Relaxed structures from a DFT study of interstitial C near the interface of SiO2 on 4H-SiC(1-100)

They can include metastable forms and reference structures, such as a clean host or a free molecule. Learned potentials proposed many of the starting structures, and made any amorphous part.

A periodic cell (C161H8O138Si224), relaxed in HSE06:
531
Lattice="12.3112 10.0772 0 -12.3112 10.0772 0 -0.1149 0.7693 25.09" pbc="T T T"
Si -4.682 5.17 0.194
Si 4.533 5.278 0.187
C -4.54 7.075 0.211
C 7.77 7.071 0.214
C -7.696 7.195 0.167
C 4.614 7.191 0.168
H -9.267 10.028 0.19
H 3.046 10.025 0.184
Si -4.683 15.244 0.198
Si 4.533 15.358 0.182
Si 1.485 5.296 0.333
C 1.498 7.185 0.255
Si 1.485 15.371 0.326
C 1.498 17.261 0.252
Si -1.557 5.146 0.366
C -1.563 7.038 0.378
Si -1.558 15.221 0.369
C -1.563 17.113 0.379
Si 3.033 2.785 1.136
C -3.154 4.541 1.139
Si -9.246 7.761 1.142
Si -6.138 7.771 1.067
Si 3.066 7.761 1.143
Si 6.173 7.769 1.067
Si 6.104 12.768 1.147
Si 3.035 12.863 1.124
C -3.155 14.617 1.142
C -6.231 14.653 1.064
C 6.081 14.654 1.059
Si -0.009 2.648 1.173
Si -3.119 2.696 1.24
C -0.005 4.535 1.188
C 3.041 4.677 1.197
Si -3.09 7.757 1.212
Si -0.025 7.76 1.195
Si 9.221 7.754 1.214
C -9.26 9.629 1.213
C -0.07 9.639 1.209
C 3.053 9.629 1.208
C -6.136 9.655 1.178
C -3.113 9.652 1.198
C 6.177 9.653 1.174
C 9.2 9.65 1.198
Si -0.009 12.726 1.17
Si -6.209 12.768 1.155
Si -3.122 12.772 1.243
C -0.004 14.612 1.187
C 3.042 14.755 1.192
Si -0.024 17.835 1.195
C -0.068 19.714 1.211
C 1.535 2.085 2.042
Si -7.711 10.279 2.036
Si 1.508 10.271 2.049
Si 4.601 10.279 2.03
C -7.756 12.178 2.015
C 1.539 12.164 2.033
C 4.558 12.178 2.007
C -1.56 2.079 2.084
Si -10.804 10.269 2.055
Si -4.64 10.266 2.106
Si -1.582 10.263 2.108
Si 7.672 10.265 2.102
Si 10.731 10.261 2.11
C -4.674 12.162 2.082
C -1.561 12.157 2.08
C 7.64 12.161 2.075
Si -6.195 5.216 2.88
Si -3.126 5.21 2.923
Si 6.117 5.215 2.884
C -6.155 7.115 2.863
C 3.061 7.136 2.928
C 6.156 7.114 2.863
Si -3.126 15.286 2.927
C 3.061 17.214 2.928
Si -0.022 5.199 2.957
Si 3.053 5.249 2.959
C -3.097 7.106 2.959
C -0.02 7.099 2.951
Si -0.022 15.276 2.958
Si 3.052 15.327 2.955
C -3.096 17.182 2.961
C -0.019 17.176 2.953
Si -1.562 2.701 3.842
Si 1.52 2.704 3.822
C -4.662 4.592 3.805
C -1.578 4.588 3.822
C 1.517 4.593 3.848
C 4.592 4.598 3.813
Si -4.641 7.734 3.82
Si -1.557 7.73 3.843
Si 1.52 7.745 3.828
Si 4.611 7.75 3.789
Si 7.67 7.731 3.82
Si -7.701 7.75 3.79
C -10.804 9.632 3.831
C -7.71 9.638 3.814
C 1.508 9.632 3.825
C 4.603 9.638 3.809
Si -7.736 12.784 3.806
Si -4.656 12.78 3.84
Si -1.562 12.778 3.838
Si 1.523 12.782 3.814
Si 4.577 12.785 3.798
Si 7.657 12.781 3.832
C -4.662 14.668 3.81
C -1.577 14.666 3.823
C 1.519 14.672 3.847
C 4.592 14.676 3.809
Si -1.556 17.805 3.845
Si 1.52 17.821 3.831
C -4.638 9.622 3.858
C -1.569 9.618 3.861
C 7.675 9.62 3.854
C 10.744 9.617 3.863
Si -0.024 0.18 4.728
C -0.021 2.077 4.717
Si -9.257 10.258 4.705
Si -6.183 10.262 4.718
Si -3.101 10.257 4.74
Si -0.023 10.259 4.722
Si 3.055 10.259 4.699
Si 6.13 10.261 4.71
Si 9.209 10.254 4.737
C -9.263 12.154 4.705
C -6.199 12.155 4.7
C -3.104 12.153 4.715
C -0.017 12.156 4.702
C 3.052 12.155 4.697
C 6.117 12.154 4.689
C 9.204 12.152 4.715
Si -4.65 5.224 5.586
Si -1.571 5.221 5.598
Si 1.511 5.223 5.618
Si 4.595 5.223 5.588
C -7.708 7.121 5.576
C -4.639 7.115 5.595
C -1.56 7.11 5.612
C 1.516 7.116 5.608
C 4.603 7.119 5.574
C 7.671 7.112 5.595
Si -4.648 15.296 5.593
Si -1.57 15.297 5.602
Si 1.51 15.3 5.62
Si 4.593 15.302 5.584
C -1.559 17.188 5.616
C 1.517 17.194 5.613
Si -0.028 2.701 6.487
C -3.105 4.59 6.479
C -0.039 4.589 6.497
C 3.056 4.591 6.494
Si -6.174 7.744 6.477
Si -3.099 7.741 6.493
Si -0.026 7.738 6.5
Si 3.064 7.738 6.478
Si 6.136 7.738 6.475
C -9.26 9.626 6.483
C -6.178 9.631 6.487
C -3.092 9.627 6.506
C -0.023 9.624 6.493
C 3.052 9.626 6.474
C 6.135 9.626 6.479
C 9.216 9.624 6.503
Si -9.265 12.779 6.473
Si -6.188 12.775 6.471
Si -3.093 12.776 6.487
Si -0.024 12.779 6.471
Si 3.048 12.779 6.466
Si 6.126 12.778 6.454
Si 9.207 12.778 6.482
C -6.187 14.663 6.471
C -3.102 14.667 6.486
C -0.038 14.67 6.5
C 3.058 14.67 6.494
C 6.124 14.666 6.464
Si -3.101 17.812 6.492
Si -0.026 17.813 6.506
Si 3.064 17.815 6.484
C -0.025 19.703 6.502
Si 4.592 10.255 7.349
C -7.737 12.152 7.342
C -4.641 12.153 7.338
C 1.505 12.152 7.348
C 4.593 12.15 7.32
C 7.665 12.151 7.344
C -1.563 2.078 7.381
C 1.506 2.073 7.369
Si -10.797 10.256 7.376
Si -7.721 10.258 7.362
Si -4.634 10.261 7.375
Si -1.551 10.262 7.392
Si 1.512 10.257 7.369
Si 7.673 10.257 7.366
Si 10.752 10.256 7.39
C -1.542 12.16 7.369
C -6.164 7.114 8.245
C 6.144 7.108 8.243
Si -6.18 15.291 8.241
Si 6.124 15.3 8.231
Si -3.104 5.226 8.255
Si -0.047 5.219 8.274
Si 3.061 5.219 8.276
C -3.095 7.115 8.268
C -0.034 7.108 8.281
C 3.064 7.111 8.262
Si -3.1 15.294 8.27
Si -0.05 15.297 8.286
Si 3.056 15.296 8.28
C -3.1 17.19 8.266
C -0.034 17.192 8.29
C 3.066 17.192 8.27
Si 1.501 2.695 9.134
C -4.653 4.588 9.09
C 1.493 4.579 9.141
Si -7.685 7.733 9.143
Si 1.517 7.736 9.139
Si 4.621 7.725 9.137
Si 7.674 7.737 9.147
C -7.714 9.618 9.128
C -4.624 9.628 9.143
C 1.508 9.621 9.146
C 4.598 9.609 9.112
C 7.681 9.625 9.136
Si -7.722 12.779 9.101
Si -4.625 12.771 9.108
Si 1.494 12.767 9.117
Si 4.595 12.778 9.07
Si 7.658 12.78 9.108
C -4.647 14.666 9.108
C 1.493 14.66 9.145
Si -1.58 2.706 9.152
C -1.585 4.594 9.2
C 4.607 4.589 9.164
Si -4.631 7.748 9.151
Si -1.572 7.742 9.181
C -10.802 9.627 9.16
C -1.542 9.625 9.165
C 10.755 9.623 9.171
Si -1.539 12.781 9.156
C -1.581 14.677 9.217
C 4.611 14.667 9.162
Si -1.583 17.807 9.182
Si 1.519 17.813 9.15
C -6.196 12.147 9.918
C 3.06 12.118 9.899
C 6.11 12.144 9.945
Si -9.243 10.231 10.016
Si 3.063 10.222 9.998
Si -6.168 10.268 10
Si -3.081 10.273 10.041
Si 6.129 10.262 9.978
Si 9.213 10.259 10.036
C -9.276 12.13 10.003
C -3.069 12.147 9.951
C 9.19 12.143 10.003
C -0.031 2.08 10.062
Si -0.017 10.259 10.076
C 0.001 12.164 10.089
Si -0.027 20.327 10.063
Si -4.664 5.23 10.835
Si 1.494 5.226 10.897
C -7.641 7.107 10.926
C -4.623 7.122 10.928
C 1.523 7.11 10.911
C 4.657 7.106 10.923
C 7.673 7.128 10.927
Si -4.661 15.296 10.869
Si 1.48 15.302 10.912
C 1.521 17.2 10.929
Si -1.601 5.25 11.002
Si 4.67 5.21 10.968
C -1.586 7.129 10.991
Si -1.614 15.303 11.044
Si 4.649 15.291 10.973
C -1.611 17.208 10.99
Si 3.037 12.771 11.595
C 3.04 4.582 11.733
C 6.136 9.682 11.738
Si -6.111 12.726 11.679
Si -3.119 12.706 11.745
Si 6.065 12.745 11.699
Si -9.195 12.805 11.718
C 3.034 14.66 11.732
Si -0.11 2.752 11.802
C -3.192 4.551 11.773
Si -0.014 7.742 11.802
Si 3.102 7.694 11.759
Si -6.125 7.801 11.828
Si 6.165 7.81 11.81
C -9.221 9.577 11.804
C 3.075 9.563 11.781
C -6.169 9.658 11.755
C -3.06 9.659 11.817
C 9.218 9.678 11.83
Si 9.185 12.752 11.767
C -3.208 14.594 11.816
C 6.21 14.618 11.846
Si -0.042 17.806 11.796
Si 3.121 17.759 11.769
C -0.041 4.618 11.902
Si -3.125 7.809 11.867
C -0.005 9.605 11.875
Si -0.013 12.813 11.906
C -6.104 14.623 11.854
C -0.043 14.715 11.925
Si -3.153 17.874 11.866
C -0.029 19.686 11.874
C -4.63 12.119 12.452
Si 4.592 10.275 12.633
Si -4.628 10.372 12.626
C 1.619 12.125 12.631
C -7.715 12.17 12.574
C 4.515 12.164 12.576
C 7.598 12.185 12.626
C 1.527 2.02 12.655
C -1.586 2.07 12.681
Si -10.748 10.109 12.669
Si 1.572 10.221 12.677
Si -7.673 10.282 12.662
Si 7.642 10.315 12.66
C -1.567 12.142 12.667
Si -1.548 10.277 12.769
Si 10.743 10.271 12.782
O -3.611 4.917 13.128
O 3.219 6.929 13.219
O -3.642 14.808 13.201
O 3.278 16.995 13.223
O -0.004 7.05 13.298
O -0.073 17.169 13.303
Si 3.031 5.327 13.418
O 6.335 7.55 13.437
Si 2.985 15.402 13.437
O -5.915 7.485 13.451
O -3.331 7.541 13.495
Si 7.154 14.515 13.509
O -3.379 17.584 13.486
Si 0.114 5.46 13.604
Si -5.233 14.485 13.592
Si 0.08 15.569 13.611
H -1.645 2.49 13.693
H -1.676 12.537 13.685
O 2.12 12.605 13.912
O 7.314 12.901 13.86
C 1.365 2.291 13.952
H 4.637 9.829 14.039
O 1.603 5.089 14.143
O -4.685 9.719 14.14
H -7.673 9.835 14.069
Si 3.758 12.85 14.108
O 4.156 4.508 14.228
O -10.609 9.709 14.221
O 1.73 9.742 14.216
O 7.624 9.697 14.165
Si -7.525 13.051 14.161
O 1.563 15.323 14.185
Si -4.642 8.108 14.309
Si 7.627 8.062 14.325
O -1.487 9.825 14.347
O 4.002 14.475 14.305
O 10.825 9.851 14.365
O -5.951 13.228 14.416
O -0.883 5.05 14.803
O -0.927 15.17 14.803
O -5.475 15.516 14.844
O -5.666 5.102 14.855
O 1.121 2.449 15.047
O -8.289 12.293 15.36
O 4.176 12.17 15.486
O 2.786 7.784 15.742
Si 1.749 9.035 15.663
O 2.77 17.823 15.745
Si 1.739 19.071 15.68
O -4.653 7.841 15.91
O 7.647 7.861 15.932
Si -1.134 9.434 15.879
Si -1.14 19.522 15.904
O 0.228 8.547 15.951
O 0.212 18.618 15.969
Si -6.176 15.354 16.308
Si -1.009 4.697 16.382
O -7.247 6.438 16.422
O 5.098 6.52 16.423
Si -1.01 14.775 16.369
Si 6.087 15.255 16.365
O -1.335 3.117 16.505
O -1.325 13.193 16.467
O -2.356 8.699 16.605
O 9.941 8.728 16.622
O -10.043 10.119 16.727
Si -8.319 7.561 16.81
Si 3.989 7.595 16.824
O 2.25 10.129 16.76
O -0.809 10.721 16.779
O 11.531 10.734 16.79
Si -8.197 13.012 16.824
O -6.929 13.991 16.8
Si 4.159 12.949 16.906
O 5.448 13.892 16.949
O -2.241 5.478 17.042
O -7.69 9.07 17.022
O 2.868 3.913 17.095
O 4.604 9.099 17.091
O 2.916 13.97 17.063
O -2.235 15.546 17.063
O 0.389 4.961 17.184
Si -3.811 8.375 17.225
Si 8.489 8.384 17.243
O 0.407 15.031 17.153
O -4.931 5.294 17.276
O -4.952 15.336 17.328
Si -0.653 2.056 17.517
Si -0.633 12.13 17.466
Si -8.707 10.201 17.66
Si 3.555 10.196 17.729
O 0.915 12.527 17.701
O 0.877 2.47 17.828
O -8.143 11.714 17.803
Si 1.506 14.029 17.828
Si 1.48 3.973 17.889
O 4.125 11.7 17.94
Si -3.545 5.557 18.001
O -4.532 9.658 17.964
O 7.765 9.665 17.978
Si -3.546 15.628 18.01
O 3.27 7.151 18.211
O 3.283 17.245 18.215
O -3.651 7.163 18.328
O -3.654 17.24 18.328
O -1.279 12.225 18.935
O -1.351 2.12 18.959
O -3.437 4.389 19.141
O -9.067 9.671 19.148
O 3.172 9.63 19.199
O -3.42 14.47 19.157
O 1.802 4.398 19.407
O 1.81 14.422 19.363
Si -8.963 8.095 19.543
Si -4.296 10.23 19.499
Si 7.998 10.229 19.514
Si 3.327 8.05 19.557
O -2.73 9.814 19.644
O 9.565 9.808 19.654
O -4.427 11.89 19.776
O 7.873 11.891 19.791
O -7.504 7.83 20.166
O 4.799 7.809 20.165
Si -3.761 13.353 20.314
Si 8.536 13.359 20.314
O -0.618 8.197 20.369
O 2.072 17.8 20.431
O -0.623 18.283 20.367
O 2.071 7.63 20.456
O 6.992 9.342 20.482
O -5.305 9.35 20.473
Si -1.038 12.27 20.534
Si -1.068 2.189 20.553
Si -1.644 9.407 20.764
Si -1.659 19.481 20.772
Si 1.185 4.372 20.898
Si 1.211 14.448 20.862
O 0.169 3.119 20.999
O 0.183 13.209 21.008
O 0.432 15.867 21.031
O -2.435 2.839 21.114
O 0.378 5.771 21.09
Si 0.609 7.376 21.081
Si -6.204 8.108 21.078
Si 6.097 8.09 21.078
O -0.787 10.757 21.063
O 11.499 10.756 21.084
O -2.416 12.899 21.095
Si 0.624 17.476 21.06
O -5.387 6.713 21.249
O 6.923 6.699 21.25
O -4.543 14.28 21.432
O 7.755 14.296 21.421
O 2.431 14.244 21.944
O 2.411 4.15 21.966
O -2.631 8.994 21.967
O 9.668 8.985 21.972
Si -4.526 5.676 22.164
Si -4.525 15.741 22.168
O -3.083 6.445 22.355
O -3.083 16.513 22.361
O -6.815 8.376 22.543
O 5.488 8.355 22.544
O 0.634 7.921 22.587
O 0.643 17.99 22.578
Si -2.936 7.903 23.083
O -9.369 8.983 23.14
O 2.941 8.984 23.142
Si -2.94 17.97 23.088
Si 2.737 4.513 23.51
Si 2.741 14.596 23.495
Si -7.832 8.944 23.634
Si 4.478 8.938 23.634
O -5.001 5.485 23.717
Si 1.413 8.804 23.666
O -11.541 10.308 23.707
O 0.771 10.312 23.708
O -5.003 15.557 23.721
Si 1.414 18.877 23.663
O 4.088 5.42 23.769
O -7.345 10.507 23.766
O 4.974 10.499 23.76
O 4.09 15.506 23.762
O 1.456 5.427 23.926
O -4.305 8.246 23.93
O 8.004 8.241 23.934
O -1.817 10.949 23.917
O 10.499 10.945 23.918
O -4.662 10.979 23.884
O 7.655 10.977 23.882
O 1.457 15.503 23.918
H -1.621 5.501 24.045
H -1.624 15.575 24.048
O -1.662 8.116 24.065
O -1.662 18.188 24.065
Si -0.325 1.038 24.587
O 2.857 3.266 24.581
Si -0.328 11.118 24.585
Si -6.134 11.2 24.578
Si 6.181 11.196 24.573
Si -3.239 11.285 24.625
Si 9.076 11.283 24.624
O 2.862 13.349 24.567
O -0.089 2.654 24.786
O -0.091 12.733 24.782
O -6.346 12.806 24.767
O 5.969 12.803 24.761
O -3.23 12.905 24.833
O 9.088 12.903 24.832
